Relaxed structures: P63/mmc Ta2GaC(0001) on P63/mmc RhTe(10-10)

11 cells of Ta2GaC(0001) on 4 of RhTe(10-10), with [5-4-10] along [1-210]; the film is strained by +3.4% and −3.4% in the plane and +0.0% along its normal. The learned potential PET-MAD placed the film on the substrate, for up to three pairs of terminations. DFT then relaxed up to 6 Å on each side of the interface, with the rest of the substrate held and the rest of the film rigid, and the same atoms of each slab alone.

The interface (22 C, 22 Ga, 32 Rh, 44 Ta and 32 Te atoms), relaxed in r2SCAN+rVV10:
152
Lattice="8.0115 0 0 0 11.3866 0 0 0 40.32" pbc="T T F"
Te 4.003 1.421 7.09
Te 8.009 1.421 7.09
Te 4.003 7.114 7.09
Te 8.009 7.114 7.09
Rh 1.998 0.047 8.33
Rh 6.004 0.047 8.33
Rh 2.004 2.793 8.327
Rh 6.01 2.793 8.327
Rh 1.998 5.74 8.33
Rh 6.004 5.74 8.33
Rh 2.004 8.487 8.327
Rh 6.01 8.487 8.327
Te 4.003 4.268 9.285
Te 8.008 4.268 9.285
Te 4.003 9.961 9.285
Te 8.008 9.961 9.285
Te 2.003 1.423 10.552
Te 6.008 1.423 10.552
Te 2.003 7.116 10.552
Te 6.008 7.116 10.552
Rh 0.001 2.849 11.637
Rh 4.006 2.849 11.637
Rh -0.001 5.69 11.636
Rh 4.005 5.69 11.636
Rh 0.001 8.542 11.637
Rh 4.006 8.542 11.637
Rh -0.001 11.384 11.636
Rh 4.005 11.384 11.636
Te 2.003 4.27 12.813
Te 6.009 4.27 12.813
Te 2.003 9.963 12.813
Te 6.009 9.963 12.813
Te 0 1.423 13.97
Te 4.006 1.423 13.97
Te 0 7.117 13.97
Te 4.006 7.117 13.97
Rh 6.046 0.018 15.117
Rh 5.96 2.836 15.148
Rh 2.04 5.641 15.092
Rh 5.96 5.668 15.09
Rh 2.002 8.526 15.139
Rh 6.062 8.577 15.053
Rh 1.991 11.371 15.116
Rh 2.027 2.829 15.173
Te 7.982 4.273 16.219
Te 0.021 9.942 16.216
Te 4.016 9.985 16.214
Te 4.007 4.226 16.315
Te 6.125 7.247 17.301
Te 1.864 1.335 17.438
Te 2.135 7.014 17.398
Te 6.051 1.365 17.581
Rh 0.022 5.767 18.346
Te 1.789 4.098 19.579
Te 5.907 4.862 19.562
Te 3.576 9.346 19.59
Te 7.958 10.075 19.588
Rh 7.923 1.53 19.681
Rh 5.056 2.455 19.775
Rh 3.715 6.319 19.783
Rh 6.056 8.172 19.84
Rh 5.499 11.201 19.821
Rh 2.698 0.702 19.882
Rh 1.201 7.635 19.894
Ta 1.388 2.198 21.823
Ta 3.605 4.305 21.827
Ta 0.638 5.398 21.847
Ta 7.183 0.206 21.934
Ta 4.286 1.197 21.889
Ta 6.478 3.219 21.867
Ta 5.705 6.446 21.908
Ta 2.828 7.44 21.921
Ta 2.106 10.524 21.906
Ta 7.916 8.436 21.964
Ta 5.048 9.513 21.997
C 0.204 3.633 23.045
C 0.92 0.515 23.112
C 6.014 1.552 23.141
C 3.093 2.601 23.073
C 5.288 4.646 23.081
C 2.346 5.683 23.056
C 7.451 6.713 23.125
C 4.535 7.772 23.165
C 1.631 8.812 23.168
C 6.751 9.851 23.174
C 3.798 10.866 23.15
Ta 7.75 1.912 24.339
Ta 4.811 2.928 24.332
Ta 1.905 3.966 24.313
Ta 6.998 4.983 24.317
Ta 4.069 6.007 24.347
Ta 2.624 0.881 24.354
Ta 1.162 7.052 24.357
Ta 6.26 8.088 24.383
Ta 3.342 9.136 24.402
Ta 0.44 10.188 24.39
Ta 5.527 11.228 24.392
Ga 7.288 0.158 26.52
Ga 4.375 1.193 26.52
Ga 1.462 2.228 26.52
Ga 6.56 3.264 26.52
Ga 3.647 4.299 26.52
Ga 0.733 5.334 26.52
Ga 5.831 6.369 26.52
Ga 2.918 7.404 26.52
Ga 0.005 8.439 26.52
Ga 5.103 9.474 26.52
Ga 2.19 10.509 26.52
Ta 2.609 0.86 28.665
Ta 7.707 1.895 28.665
Ta 4.794 2.93 28.665
Ta 1.881 3.966 28.665
Ta 6.979 5.001 28.665
Ta 4.066 6.036 28.665
Ta 1.153 7.071 28.665
Ta 6.251 8.106 28.665
Ta 3.337 9.141 28.665
Ta 0.424 10.176 28.665
Ta 5.522 11.212 28.665
C 0.898 0.516 29.919
C 5.996 1.551 29.919
C 3.083 2.586 29.919
C 0.169 3.621 29.919
C 5.268 4.656 29.919
C 2.354 5.691 29.919
C 7.453 6.727 29.919
C 4.539 7.762 29.919
C 1.626 8.797 29.919
C 6.724 9.832 29.919
C 3.811 10.867 29.919
Ta 7.192 0.176 31.159
Ta 4.279 1.211 31.159
Ta 1.366 2.246 31.159
Ta 6.464 3.281 31.159
Ta 3.55 4.316 31.159
Ta 0.637 5.352 31.159
Ta 5.736 6.387 31.159
Ta 2.822 7.422 31.159
Ta 7.92 8.457 31.159
Ta 5.007 9.492 31.159
Ta 2.094 10.527 31.159
Ga 2.574 0.88 33.288
Ga 7.672 1.915 33.288
Ga 4.759 2.95 33.288
Ga 1.846 3.986 33.288
Ga 6.944 5.021 33.288
Ga 4.031 6.056 33.288
Ga 1.117 7.091 33.288
Ga 6.216 8.126 33.288
Ga 3.302 9.161 33.288
Ga 0.389 10.196 33.288
Ga 5.487 11.232 33.288

The strained slab of P63/mmc Ta2GaC(0001) alone (22 C, 22 Ga and 44 Ta atoms), relaxed in r2SCAN+rVV10:
88
Lattice="8.0115 0 0 0 11.3866 0 0 0 25.6" pbc="T T F"
Ta 7.232 0.141 7.165
Ta 4.318 1.176 7.165
Ta 1.405 2.211 7.165
Ta 6.503 3.246 7.165
Ta 3.59 4.281 7.164
Ta 0.677 5.316 7.165
Ta 5.775 6.352 7.165
Ta 2.862 7.387 7.165
Ta 7.96 8.422 7.165
Ta 5.047 9.457 7.165
Ta 2.133 10.492 7.165
C 0.935 0.476 8.333
C 6.033 1.511 8.333
C 3.12 2.546 8.333
C 0.207 3.581 8.333
C 5.305 4.617 8.333
C 2.392 5.652 8.333
C 7.49 6.687 8.333
C 4.577 7.722 8.333
C 1.663 8.757 8.333
C 6.762 9.792 8.333
C 3.848 10.827 8.333
Ta 2.648 0.812 9.582
Ta 7.746 1.847 9.582
Ta 4.833 2.882 9.582
Ta 1.919 3.917 9.582
Ta 7.018 4.953 9.582
Ta 4.104 5.988 9.582
Ta 1.191 7.023 9.582
Ta 6.289 8.058 9.582
Ta 3.376 9.093 9.582
Ta 0.463 10.128 9.582
Ta 5.561 11.164 9.582
Ga 7.315 0.122 11.737
Ga 4.402 1.157 11.737
Ga 1.488 2.192 11.737
Ga 6.587 3.227 11.737
Ga 3.674 4.262 11.737
Ga 0.76 5.298 11.737
Ga 5.858 6.333 11.737
Ga 2.945 7.368 11.737
Ga 0.032 8.403 11.737
Ga 5.13 9.438 11.737
Ga 2.217 10.473 11.737
Ta 2.636 0.824 13.883
Ta 7.734 1.859 13.883
Ta 4.821 2.894 13.883
Ta 1.908 3.929 13.883
Ta 7.006 4.964 13.883
Ta 4.093 6 13.883
Ta 1.18 7.035 13.883
Ta 6.278 8.07 13.883
Ta 3.364 9.105 13.883
Ta 0.451 10.14 13.883
Ta 5.55 11.175 13.883
C 0.925 0.479 15.136
C 6.023 1.515 15.136
C 3.11 2.55 15.136
C 0.196 3.585 15.136
C 5.295 4.62 15.136
C 2.381 5.655 15.136
C 7.48 6.69 15.136
C 4.566 7.726 15.136
C 1.653 8.761 15.136
C 6.751 9.796 15.136
C 3.838 10.831 15.136
Ta 7.219 0.14 16.376
Ta 4.306 1.175 16.376
Ta 1.393 2.21 16.376
Ta 6.491 3.245 16.376
Ta 3.578 4.28 16.376
Ta 0.664 5.315 16.376
Ta 5.762 6.35 16.376
Ta 2.849 7.386 16.376
Ta 7.947 8.421 16.376
Ta 5.034 9.456 16.376
Ta 2.121 10.491 16.376
Ga 2.601 0.844 18.505
Ga 7.699 1.879 18.505
Ga 4.786 2.914 18.505
Ga 1.873 3.949 18.505
Ga 6.971 4.984 18.505
Ga 4.058 6.019 18.505
Ga 1.144 7.055 18.505
Ga 6.243 8.09 18.505
Ga 3.329 9.125 18.505
Ga 0.416 10.16 18.505
Ga 5.514 11.195 18.505
